Relaxed structures from a DFT study of an O vacancy in amorphous InGaZnO4

They can include metastable forms and reference structures, such as a clean host or a free molecule. Learned potentials proposed many of the starting structures, and made any amorphous part.

A periodic cell (Ga24In24O95Zn24, charge +2), relaxed in HSE06:
167
Lattice="12.9342 0 0 0 12.9342 0 0 0 12.9342" pbc="T T T"
O 3.864 5.299 0.012
O 3.893 1.97 0.141
O 0.477 11.31 0.113
In 7.694 8.712 0.206
O 11.652 8.642 0.282
In 10.229 11.823 0.3
O 12.172 3.451 0.464
In 10.219 4.135 0.549
O 5.297 11.601 0.479
O 8.229 5.213 0.899
O 10.906 6.099 0.884
O 1.255 6.416 0.88
O 8.904 2.57 0.959
Zn 4.028 3.723 1.055
O 2.641 9.597 1.086
Zn 7.174 3.554 1.208
Zn 7.154 11.416 1.307
O 10.967 0.401 1.48
Zn 2.12 1.409 1.546
O 4.572 7.619 1.605
Ga 1.545 11.02 1.591
In 4.579 9.951 1.722
Zn 12.11 2.044 1.785
O 9.032 8.11 1.811
O 2.694 12.465 1.805
Zn 12.537 6.202 1.919
Ga 10.744 8.898 1.884
O 6.621 9.572 1.877
In 2.471 7.619 1.955
O 7.804 0.015 2.095
Ga 8.762 6.329 2.244
O 10.377 10.662 2.213
O 5.603 4.038 2.314
O 2.972 2.929 2.578
In 9.379 1.355 2.72
O 0.46 1.046 2.829
O 10.69 3.029 2.81
Zn 11.974 12.334 2.902
In 5.188 6.027 3.024
O 0.383 10.921 2.992
O 5.162 0.644 3.06
O 11.82 7.958 3.062
O 3.08 5.981 3.319
O 7.164 6.615 3.273
Ga 3.67 12.537 3.349
Zn 4.831 2.542 3.407
O 12.923 5.011 3.376
Zn 7.341 8.668 3.477
O 4.128 10.762 3.631
Ga 6.845 0.092 3.746
In 1.867 4.274 3.72
O 2.26 8.706 3.708
O 9.662 5.82 3.771
O 10.393 12.911 4.125
O 7.775 1.625 4.175
In 0.317 9.255 4.276
In 11.239 4.265 4.353
In 9.638 10.94 4.359
O 7.44 11.334 4.376
Ga 0.968 1.142 4.564
O 8.984 8.889 4.617
O 2.755 0.476 4.719
In 10.655 7.549 4.821
Zn 7.859 5.574 4.939
Ga 3.29 9.703 5.037
O 1.017 2.891 5.052
Zn 2.345 6.846 5.082
O 6.185 8.902 5.117
O 11.46 9.826 5.13
O 5.396 5.992 5.225
O 5.027 2.863 5.356
O 0.506 7.392 5.353
O 5.929 0.036 5.726
O 12.814 0.171 5.674
Ga 6.221 10.887 5.744
O 2.726 4.87 5.814
O 10.97 2.795 5.862
O 7.994 3.944 6.001
Ga 4.545 4.565 6.033
O 11.002 5.698 5.977
O 3.528 8.081 5.959
O 1.653 10.169 5.988
In 10.773 0.647 6.138
In 7.078 2.018 6.094
Ga 5.265 7.664 6.153
In 4.126 0.991 6.264
Zn 7.928 8.598 6.266
O 4.43 10.662 6.254
O 7.933 6.693 6.527
O 10.016 11.528 6.481
Zn 0.992 11.955 6.637
Ga 9.554 3.408 6.844
In 1.432 3.502 6.965
In 12.617 6.59 7.027
O 10.831 8.06 6.996
Ga 11.14 9.961 6.989
O 8.939 1.62 7.128
O 7.253 10.181 7.211
Zn 9.698 6.397 7.523
O 2.763 12.632 7.468
O 3.276 2.53 7.604
O 5.324 4.676 7.738
Ga 1.271 9.405 7.702
O 12.747 10.682 7.827
O 5.835 1.692 7.949
Ga 3.728 11.115 7.898
Zn 8.706 11.28 7.89
O 0.682 1.873 8.032
O 0.359 4.892 7.981
O 5.692 7.751 7.991
O 9.768 4.467 8.335
O 0.68 7.839 8.304
In 6.893 6.064 8.381
Ga 4.785 3.107 8.532
O 10.982 0.535 8.657
O 2.72 9.845 8.745
O 10.244 10.186 8.747
Zn 2.277 1.077 8.761
O 5.202 11.408 8.889
O 8.627 7.031 9.038
Zn 6.128 0.157 9.091
Zn 9.147 1.203 9.071
In 6.114 9.498 9.088
O 8.016 12.563 9.115
Ga 12.437 1.466 9.333
In 11.621 11.538 9.572
Zn 0.211 4.604 9.835
Ga 9.105 4.258 10.02
In 9.535 8.58 9.992
O 0.19 12.834 10.122
O 7.286 4.951 10.202
Zn 0.221 7.63 10.167
O 7.817 9.791 10.191
O 8.502 2.522 10.337
O 4.684 3.218 10.334
O 12.438 2.905 10.479
O 2.724 1.112 10.56
O 11.281 7.58 10.578
Zn 6.526 3.301 10.938
O 0.781 9.325 10.937
In 2.859 9.306 10.888
O 0.77 5.987 10.958
O 5.013 9.586 10.956
In 7.964 11.68 11.029
O 6.039 12.721 11.156
Ga 3.317 2.582 11.43
O 9.798 4.967 11.536
O 11.116 10.842 11.505
O 3.039 11.325 11.477
Ga 4.854 11.339 11.566
In 1.518 12.675 11.708
O 9.324 0.087 11.773
O 1.958 3.809 11.797
O 3.186 7.433 11.77
Zn 7.977 6.009 11.883
O 9.064 7.719 11.944
Ga 0.367 2.876 12.128
Zn 8.489 1.704 12.226
Ga 2.101 5.8 12.219
Ga 12.555 9.896 12.204
Ga 10.807 7.113 12.283
O 6.448 7.194 12.397
O 6.616 2.382 12.613
Ga 4.7 6.945 12.723
Zn 5.459 0.807 12.93
O 0.969 1.334 12.902
O 8.35 10.687 12.87

A periodic cell (Ga24In24O95Zn24, charge +2), relaxed in r2SCAN:
167
Lattice="12.9342 0 0 0 12.9342 0 0 0 12.9342" pbc="T T T"
O 3.889 2.052 0.044
O 8.338 10.776 0.002
O 0.441 11.349 0.127
O 11.708 8.581 0.267
In 7.706 8.805 0.262
In 10.178 11.881 0.347
O 5.258 11.312 0.398
O 12.176 3.525 0.53
In 10.2 4.168 0.608
O 8.205 5.286 0.875
O 10.876 6.141 0.936
O 1.225 6.31 0.915
O 8.865 2.594 0.981
Zn 4.146 3.729 1.051
O 2.571 9.549 1.062
Zn 7.174 3.613 1.224
Zn 7.002 11.496 1.273
O 10.995 0.45 1.5
O 4.527 7.516 1.517
Zn 2.121 1.436 1.56
Ga 1.55 11.03 1.571
In 4.566 9.803 1.671
O 2.709 12.485 1.716
Zn 12.14 2.069 1.816
In 2.424 7.59 1.927
O 9.069 8.183 1.88
Ga 10.813 8.89 1.864
Zn 12.488 6.201 1.978
O 6.622 9.564 1.959
Ga 8.785 6.391 2.225
O 10.486 10.672 2.244
O 7.906 12.844 2.156
O 5.664 4.015 2.406
O 3.035 2.941 2.515
In 9.388 1.38 2.737
O 0.491 1.05 2.834
O 10.707 3.08 2.815
Zn 11.973 12.325 2.905
O 5.211 0.619 3.045
In 5.215 6.019 3.027
O 0.448 10.962 3.029
O 11.892 7.963 3.103
O 3.083 5.942 3.279
O 7.174 6.643 3.296
Ga 3.696 12.54 3.263
Zn 4.894 2.502 3.419
O 0.046 5.109 3.482
Zn 7.314 8.702 3.545
O 4.116 10.754 3.541
In 1.884 4.208 3.711
O 2.314 8.627 3.728
Ga 6.881 0.067 3.756
O 9.667 5.847 3.754
O 10.425 0.017 4.15
O 7.76 1.641 4.165
In 0.341 9.307 4.311
In 11.26 4.291 4.385
In 9.631 10.968 4.364
O 7.431 11.312 4.42
Ga 0.99 1.057 4.59
O 2.8 0.461 4.665
O 8.922 8.917 4.698
In 10.595 7.609 4.836
Zn 7.923 5.603 4.919
O 1.027 2.833 5.045
Zn 2.399 6.804 4.994
Ga 3.311 9.794 4.958
O 6.076 8.911 5.148
O 5.267 6.057 5.241
O 11.428 9.772 5.159
O 5.02 2.865 5.359
O 12.845 0.108 5.711
O 0.762 7.636 5.692
O 5.948 0.045 5.758
O 2.688 4.878 5.816
Ga 6.202 10.935 5.789
O 10.988 2.862 5.943
O 11.051 5.784 5.911
O 1.69 10.199 5.92
O 7.99 3.989 5.977
Ga 4.518 4.557 6.039
In 7.07 2.051 6.096
O 3.398 8.145 6.112
In 10.818 0.669 6.203
Ga 5.186 7.685 6.208
O 4.396 10.728 6.223
In 4.105 0.962 6.273
Zn 7.855 8.618 6.336
O 7.924 6.712 6.52
O 9.966 11.545 6.467
Zn 0.894 11.818 6.796
Ga 9.537 3.496 6.884
In 1.382 3.491 6.97
Ga 11.125 9.998 7.042
In 12.565 6.609 7.091
O 10.859 8.072 7.101
O 8.916 1.704 7.151
Ga 1.83 8.742 7.215
O 7.194 10.198 7.265
O 2.722 12.617 7.5
O 3.254 2.535 7.59
O 5.332 4.662 7.729
Zn 9.636 6.6 7.654
O 12.612 10.752 7.879
Ga 3.676 11.088 7.907
Zn 8.657 11.347 7.878
O 5.801 1.689 7.955
O 0.641 1.869 8.043
O 0.215 4.832 7.977
O 5.595 7.716 8.02
O 9.65 4.682 8.33
In 6.878 6.058 8.372
O 0.903 7.664 8.354
Ga 4.771 3.101 8.546
O 10.986 0.555 8.572
O 2.802 9.635 8.585
Zn 2.251 1.084 8.75
O 10.103 10.251 8.771
O 5.148 11.392 8.922
Zn 6.086 0.131 9.034
O 8.416 7.314 9.029
Zn 9.171 1.238 9.057
In 6.074 9.451 9.125
O 7.984 12.628 9.129
Ga 12.396 1.49 9.357
In 11.594 11.542 9.569
Zn 12.868 4.677 9.811
Zn 0.055 7.762 10.031
Ga 9.12 4.348 10.078
In 9.432 8.741 10.104
O 0.09 12.892 10.22
O 4.516 3.378 10.304
O 7.294 5.041 10.274
O 8.974 2.581 10.36
O 7.662 9.867 10.362
O 12.407 2.94 10.509
O 11.16 7.647 10.474
O 2.619 1.229 10.563
In 2.775 9.25 10.749
O 4.859 9.491 10.918
O 0.297 6.06 11.033
O 0.743 9.291 10.98
In 7.93 11.778 11.077
O 5.932 12.731 11.144
O 2.954 11.331 11.322
Ga 3.182 2.727 11.401
Zn 5.951 4.134 11.39
O 11.049 10.835 11.524
Ga 4.765 11.277 11.537
O 9.902 5.144 11.552
In 1.496 12.724 11.732
O 9.267 0.182 11.836
O 3.096 7.216 11.78
O 1.909 4.012 11.892
Zn 7.958 6.142 11.913
O 9.09 7.784 12.023
Zn 8.503 1.897 12.119
Ga 1.746 5.925 12.113
Ga 0.323 2.96 12.153
Ga 10.812 6.997 12.184
Ga 12.514 9.922 12.229
O 6.444 7.378 12.3
Zn 5.472 1.168 12.406
O 6.668 2.663 12.456
Ga 4.742 6.872 12.637
O 4.746 5.032 12.71
O 0.991 1.438 12.909

A periodic cell (Ga24In24O95Zn24, charge +2), relaxed in HSE06:
167
Lattice="12.9342 0 0 0 12.9342 0 0 0 12.9342" pbc="T T T"
O 3.906 2.058 0.024
O 0.488 11.364 0.128
O 11.701 8.666 0.306
In 7.716 8.786 0.291
In 10.158 11.878 0.34
O 5.261 11.296 0.421
O 12.12 3.489 0.516
In 10.18 4.213 0.492
O 8.226 5.305 0.893
O 10.941 6.14 0.857
O 1.241 6.351 0.892
O 8.9 2.626 0.971
Zn 4.147 3.719 1.046
O 2.596 9.552 1.095
Zn 7.193 3.633 1.215
Zn 7.022 11.479 1.271
O 10.967 0.424 1.505
O 4.539 7.511 1.53
Zn 2.09 1.427 1.581
Ga 1.563 11.028 1.584
In 4.579 9.803 1.693
Zn 12.087 2.066 1.835
O 2.703 12.488 1.753
In 2.444 7.594 1.928
O 9.085 8.152 1.874
Ga 10.806 8.912 1.913
Zn 12.508 6.177 1.961
O 6.628 9.552 1.967
O 7.882 12.864 2.146
Ga 8.749 6.383 2.267
O 10.442 10.678 2.271
O 5.661 4.02 2.401
O 3.025 2.941 2.518
In 9.374 1.378 2.737
O 0.466 1.049 2.841
O 10.7 3.022 2.892
Zn 11.954 12.313 2.906
In 5.203 6.007 3.033
O 0.425 10.929 3.011
O 5.204 0.616 3.084
O 11.88 7.956 3.116
O 3.077 5.936 3.269
O 7.152 6.637 3.317
Ga 3.695 12.536 3.286
Zn 4.888 2.508 3.42
O 0.037 5.065 3.456
O 4.108 10.747 3.547
Zn 7.296 8.695 3.565
In 1.884 4.205 3.711
O 2.313 8.62 3.73
Ga 6.882 0.068 3.75
O 9.656 5.847 3.772
O 10.404 0.001 4.16
O 7.753 1.629 4.176
In 0.34 9.293 4.311
In 11.259 4.278 4.394
In 9.623 10.965 4.39
O 7.42 11.328 4.436
Ga 0.981 1.062 4.589
O 2.789 0.461 4.674
O 8.926 8.914 4.695
In 10.595 7.608 4.842
Zn 7.926 5.588 4.944
O 1.047 2.831 5.046
Zn 2.406 6.801 4.993
Ga 3.303 9.785 4.957
O 5.24 6.065 5.24
O 6.074 8.906 5.161
O 11.434 9.753 5.166
O 5.016 2.868 5.361
O 12.839 0.121 5.715
O 0.763 7.626 5.672
O 5.926 0.049 5.798
O 2.689 4.869 5.798
Ga 6.195 10.951 5.805
O 11.067 5.787 5.896
O 1.687 10.191 5.919
O 10.991 2.853 5.953
O 7.985 3.958 5.976
Ga 4.513 4.556 6.038
In 7.063 2.034 6.099
O 3.394 8.143 6.12
In 10.812 0.662 6.187
Ga 5.179 7.686 6.214
O 4.391 10.713 6.217
In 4.092 0.975 6.264
Zn 7.846 8.615 6.324
O 7.903 6.707 6.539
O 9.977 11.528 6.476
Zn 0.884 11.817 6.787
Ga 9.528 3.456 6.876
In 1.392 3.49 6.959
Ga 11.133 9.983 7.047
O 8.919 1.665 7.124
In 12.574 6.615 7.069
O 10.845 8.056 7.097
Ga 1.839 8.751 7.215
O 7.194 10.199 7.256
O 2.72 12.621 7.489
O 3.266 2.532 7.578
Zn 9.635 6.546 7.631
O 5.309 4.684 7.726
O 0.259 4.856 7.946
O 12.605 10.76 7.88
Ga 3.668 11.096 7.89
Zn 8.667 11.318 7.893
O 5.827 1.721 7.971
O 5.611 7.744 8.022
O 0.652 1.901 8.061
O 9.645 4.632 8.313
O 0.86 7.709 8.325
In 6.855 6.076 8.382
Ga 4.774 3.115 8.541
O 10.998 0.557 8.586
O 2.809 9.642 8.587
Zn 2.255 1.089 8.742
O 10.126 10.237 8.782
O 5.147 11.408 8.883
Zn 6.098 0.136 9.021
Zn 9.17 1.214 9.039
O 8.461 7.229 9.054
In 6.056 9.49 9.114
O 7.986 12.608 9.132
Ga 12.408 1.492 9.362
In 11.597 11.555 9.561
Zn 12.926 4.655 9.78
Ga 9.048 4.313 10.037
Zn 0.084 7.772 10.039
In 9.428 8.709 10.066
O 7.237 5.024 10.229
O 0.106 12.889 10.205
O 8.932 2.55 10.335
O 4.483 3.383 10.292
O 7.683 9.869 10.293
O 12.433 2.942 10.511
O 11.194 7.715 10.534
O 2.616 1.23 10.556
In 2.795 9.271 10.75
O 4.867 9.523 10.906
O 0.394 6.06 10.957
O 0.778 9.276 11.024
In 7.918 11.755 11.067
O 5.934 12.714 11.154
O 2.96 11.341 11.337
Ga 3.165 2.724 11.402
Zn 5.917 4.133 11.38
O 9.784 5.118 11.508
O 11.094 10.896 11.535
Ga 4.762 11.285 11.573
In 1.5 12.737 11.721
O 3.133 7.232 11.78
O 9.214 0.159 11.862
O 1.909 4.014 11.922
Zn 7.993 6.157 11.871
O 9.096 7.828 12.015
Zn 8.509 1.902 12.12
Ga 1.782 5.939 12.099
Ga 0.32 2.967 12.169
Ga 12.541 9.964 12.229
Ga 10.838 7.165 12.252
O 6.467 7.372 12.317
Zn 5.493 1.189 12.387
O 6.676 2.685 12.457
Ga 4.764 6.873 12.648
O 4.74 5.041 12.714
O 1.015 1.448 12.897
O 8.332 10.749 12.921

A periodic cell (Ga24In24O95Zn24, charge +2), relaxed in r2SCAN:
167
Lattice="12.9342 0 0 0 12.9342 0 0 0 12.9342" pbc="T T T"
O 3.921 1.997 0.06
O 0.46 11.28 0.1
O 11.699 8.519 0.22
In 7.729 8.702 0.309
In 10.194 11.804 0.349
O 5.301 11.25 0.423
O 12.166 3.463 0.512
In 10.184 4.119 0.59
O 10.888 6.096 0.925
O 1.271 6.261 0.923
O 8.905 2.482 0.973
O 8.288 5.145 0.978
O 2.614 9.488 1.034
Zn 4.183 3.683 1.058
Zn 7.222 3.55 1.241
Zn 7.048 11.421 1.291
O 11.027 0.381 1.486
O 4.583 7.463 1.522
Zn 2.159 1.386 1.558
Ga 1.574 10.962 1.552
In 4.591 9.763 1.719
O 2.728 12.421 1.736
Zn 12.135 2.038 1.819
Ga 10.812 8.819 1.817
Zn 12.504 6.166 1.948
O 9.076 8.1 1.879
In 2.472 7.531 1.952
O 6.651 9.503 1.978
Ga 8.841 6.296 2.244
O 10.482 10.603 2.208
O 7.904 12.799 2.173
O 5.685 3.952 2.412
O 3.054 2.902 2.521
In 9.404 1.317 2.728
O 0.515 1.027 2.809
O 10.712 3.006 2.844
Zn 12.012 12.289 2.884
In 5.267 5.958 3.047
O 0.458 10.916 3
O 5.211 0.555 3.094
O 11.879 7.918 3.051
O 3.138 5.923 3.312
O 7.225 6.59 3.316
Ga 3.698 12.461 3.296
Zn 4.904 2.448 3.416
O 0.043 4.993 3.392
Zn 7.392 8.63 3.537
O 4.128 10.682 3.602
In 1.914 4.21 3.697
O 2.293 8.632 3.696
Ga 6.897 0.025 3.787
O 9.718 5.802 3.798
O 10.445 12.895 4.128
O 7.792 1.594 4.198
In 0.341 9.228 4.251
In 9.666 10.912 4.333
In 11.29 4.246 4.383
O 7.473 11.277 4.439
Ga 1.007 1.077 4.555
O 2.789 0.404 4.686
O 9.009 8.861 4.676
In 10.685 7.523 4.845
O 1.063 2.832 5.043
Zn 7.962 5.582 4.953
Ga 3.303 9.675 5.028
Zn 2.347 6.801 5.067
O 11.475 9.759 5.143
O 6.195 8.868 5.157
O 5.424 5.957 5.26
O 5.05 2.812 5.36
O 0.524 7.387 5.37
O 12.84 0.122 5.665
O 2.73 4.845 5.816
Ga 6.229 10.862 5.785
O 5.975 12.922 5.784
O 11.02 2.822 5.948
O 1.658 10.151 5.949
Ga 4.55 4.513 6.026
O 11.036 5.677 5.986
O 3.497 8.056 5.977
In 7.113 2.025 6.122
O 7.995 3.994 6.083
In 10.808 0.654 6.163
Ga 5.236 7.636 6.157
In 4.145 0.937 6.252
Zn 7.935 8.6 6.305
O 4.428 10.638 6.263
O 10.022 11.517 6.46
O 8.073 6.705 6.57
Zn 1.009 11.924 6.655
Ga 9.597 3.495 6.903
In 1.447 3.463 6.971
In 12.632 6.542 7.029
Ga 11.14 9.956 6.99
O 10.857 8.043 7.09
O 8.975 1.68 7.161
O 7.261 10.162 7.263
O 2.77 12.594 7.483
O 3.304 2.486 7.601
Ga 1.299 9.342 7.641
O 5.331 4.613 7.725
Zn 9.72 6.564 7.761
O 12.768 10.625 7.829
Ga 3.741 11.076 7.926
Zn 8.698 11.334 7.862
O 5.869 1.67 7.973
O 0.695 1.819 8.015
O 0.343 4.838 8.004
O 5.692 7.663 7.972
In 6.928 5.944 8.227
O 0.776 7.761 8.293
O 9.727 4.642 8.379
O 11.047 0.483 8.578
Ga 4.813 3.059 8.568
O 2.71 9.798 8.728
O 10.218 10.244 8.721
Zn 2.309 1.057 8.755
O 5.222 11.362 8.917
Zn 6.147 0.103 9.033
Zn 9.232 1.195 9.062
In 6.127 9.402 9.089
O 8.042 12.594 9.133
O 8.403 7.205 9.223
Ga 12.462 1.433 9.334
In 11.655 11.515 9.57
Zn 12.874 4.607 9.81
Ga 9.173 4.281 10.117
Zn 0.08 7.658 10.063
In 9.563 8.794 10.107
O 7.301 4.922 10.164
O 0.189 12.817 10.165
O 4.559 3.332 10.326
O 7.754 9.843 10.267
O 9.02 2.515 10.382
O 11.166 7.534 10.431
O 12.464 2.863 10.498
O 2.674 1.174 10.567
O 0.757 9.244 10.941
In 2.812 9.221 10.874
O 4.903 9.473 10.878
O 0.37 5.99 11.014
Zn 7.805 6.579 11.115
In 7.954 11.721 11.078
O 5.977 12.686 11.157
Ga 3.222 2.676 11.415
Zn 6.013 4.093 11.414
O 3.007 11.285 11.426
O 10.059 5.063 11.514
O 11.054 10.737 11.466
Ga 4.824 11.233 11.564
In 1.54 12.679 11.741
O 9.316 0.101 11.826
O 3.126 7.176 11.795
O 1.944 3.952 11.919
O 9.1 7.771 11.976
Zn 8.538 1.814 12.127
Ga 1.791 5.863 12.129
Ga 10.753 6.844 12.133
Ga 0.346 2.91 12.164
O 6.425 7.406 12.205
Ga 12.528 9.848 12.214
Zn 5.511 1.123 12.422
O 6.708 2.609 12.461
Ga 4.772 6.821 12.65
O 4.782 4.987 12.708
O 1.028 1.385 12.902
O 8.35 10.689 12.922

A periodic cell (Ga24In24O95Zn24, charge +2), relaxed in HSE06:
167
Lattice="12.9342 0 0 0 12.9342 0 0 0 12.9342" pbc="T T T"
O 3.94 2.001 0.04
O 0.523 11.31 0.11
O 11.716 8.633 0.282
In 7.73 8.69 0.307
In 10.172 11.805 0.345
In 10.134 4.211 0.412
O 12.06 3.416 0.457
O 5.295 11.255 0.458
O 10.996 6.092 0.794
O 1.289 6.309 0.894
O 8.949 2.549 0.965
O 8.291 5.197 0.997
Zn 4.179 3.673 1.053
O 2.642 9.499 1.067
Zn 7.24 3.576 1.233
Zn 7.066 11.41 1.284
O 10.99 0.36 1.492
O 4.603 7.461 1.525
Zn 2.124 1.381 1.576
Ga 1.592 10.966 1.577
In 4.605 9.768 1.741
Zn 12.066 2.045 1.822
O 2.722 12.43 1.777
Zn 12.527 6.147 1.939
In 2.497 7.541 1.945
O 9.094 8.07 1.86
Ga 10.796 8.856 1.883
O 6.658 9.491 1.972
O 10.428 10.618 2.242
O 7.875 12.828 2.153
Ga 8.78 6.305 2.313
O 5.684 3.963 2.405
O 3.045 2.904 2.522
In 9.385 1.319 2.727
O 0.483 1.032 2.801
Zn 11.989 12.283 2.884
O 10.719 2.916 2.962
In 5.249 5.95 3.05
O 0.428 10.883 2.984
O 5.201 0.554 3.135
O 11.86 7.905 3.063
O 3.128 5.918 3.29
O 7.192 6.597 3.349
Ga 3.697 12.457 3.321
Zn 4.9 2.457 3.416
O 0.03 4.951 3.369
Zn 7.364 8.643 3.557
O 4.118 10.675 3.609
In 1.911 4.209 3.692
O 2.288 8.624 3.694
Ga 6.895 0.021 3.772
O 9.702 5.804 3.82
O 10.417 12.869 4.14
O 7.777 1.575 4.2
In 0.34 9.211 4.252
In 11.285 4.231 4.399
In 9.654 10.906 4.368
O 7.454 11.286 4.447
Ga 0.991 1.081 4.539
O 2.773 0.404 4.692
O 9.003 8.857 4.675
In 10.679 7.523 4.851
O 1.08 2.828 5.031
Zn 7.932 5.563 4.991
Ga 3.297 9.664 5.031
Zn 2.357 6.796 5.061
O 6.187 8.868 5.172
O 11.478 9.727 5.154
O 5.398 5.963 5.251
O 0.527 7.366 5.346
O 5.045 2.812 5.361
O 12.837 0.131 5.658
O 2.735 4.831 5.786
Ga 6.221 10.874 5.803
O 5.95 12.923 5.828
O 11.04 2.803 5.967
O 8.008 3.93 6.028
Ga 4.549 4.512 6.024
O 11.045 5.685 5.976
O 3.501 8.05 5.973
O 1.656 10.143 5.951
In 10.807 0.641 6.138
In 7.1 1.995 6.119
In 4.128 0.946 6.238
Ga 5.235 7.633 6.167
Zn 7.924 8.584 6.303
O 4.421 10.628 6.261
O 10.036 11.489 6.476
O 8.002 6.684 6.606
Zn 1.002 11.924 6.641
Ga 9.581 3.428 6.875
In 1.465 3.453 6.945
In 12.639 6.55 7.006
Ga 11.148 9.933 7.002
O 8.974 1.62 7.125
O 10.826 8.024 7.091
O 7.259 10.159 7.256
O 2.763 12.596 7.472
O 3.32 2.48 7.583
Ga 1.302 9.363 7.65
O 5.308 4.642 7.721
Zn 9.696 6.477 7.704
O 12.768 10.63 7.83
O 0.395 4.857 7.947
Ga 3.731 11.085 7.913
Zn 8.709 11.293 7.882
O 5.903 1.705 7.995
O 0.707 1.85 8.028
O 5.674 7.707 7.991
O 9.716 4.561 8.336
In 6.869 6.002 8.317
O 0.74 7.789 8.264
O 11.063 0.479 8.589
Ga 4.82 3.077 8.559
Zn 2.314 1.063 8.745
O 2.715 9.805 8.735
O 10.247 10.222 8.747
O 5.212 11.377 8.891
Zn 6.157 0.107 9.019
Zn 9.234 1.156 9.036
In 6.103 9.446 9.093
O 8.041 12.567 9.133
Ga 12.473 1.438 9.335
O 8.477 7.083 9.251
In 11.654 11.528 9.57
Zn 0.069 4.585 9.76
Ga 9.06 4.21 10.021
In 9.527 8.713 10.027
O 7.216 4.876 10.109
Zn 0.131 7.673 10.061
O 7.774 9.845 10.195
O 0.204 12.819 10.152
O 4.507 3.336 10.307
O 9.018 2.462 10.362
O 12.5 2.882 10.483
O 11.23 7.629 10.504
O 2.671 1.172 10.559
O 0.5 5.992 10.923
In 2.844 9.239 10.887
O 4.926 9.501 10.9
O 0.803 9.231 10.994
In 7.948 11.695 11.066
O 5.984 12.671 11.169
Zn 8.024 6.373 11.308
Ga 3.197 2.67 11.42
Zn 5.957 4.085 11.397
O 3.015 11.299 11.435
O 9.722 5.13 11.452
O 11.123 10.837 11.505
Ga 4.822 11.25 11.608
In 1.546 12.695 11.728
O 3.184 7.197 11.799
O 9.257 0.082 11.857
O 1.939 3.954 11.954
O 9.149 7.884 11.979
Zn 8.549 1.821 12.139
Ga 1.847 5.879 12.117
Ga 0.332 2.921 12.173
Ga 10.845 7.137 12.235
O 6.514 7.319 12.223
Ga 12.571 9.916 12.216
Zn 5.536 1.145 12.406
O 6.72 2.636 12.462
O 4.758 4.991 12.708
Ga 4.827 6.819 12.651
O 1.05 1.406 12.885
O 8.337 10.672 12.907
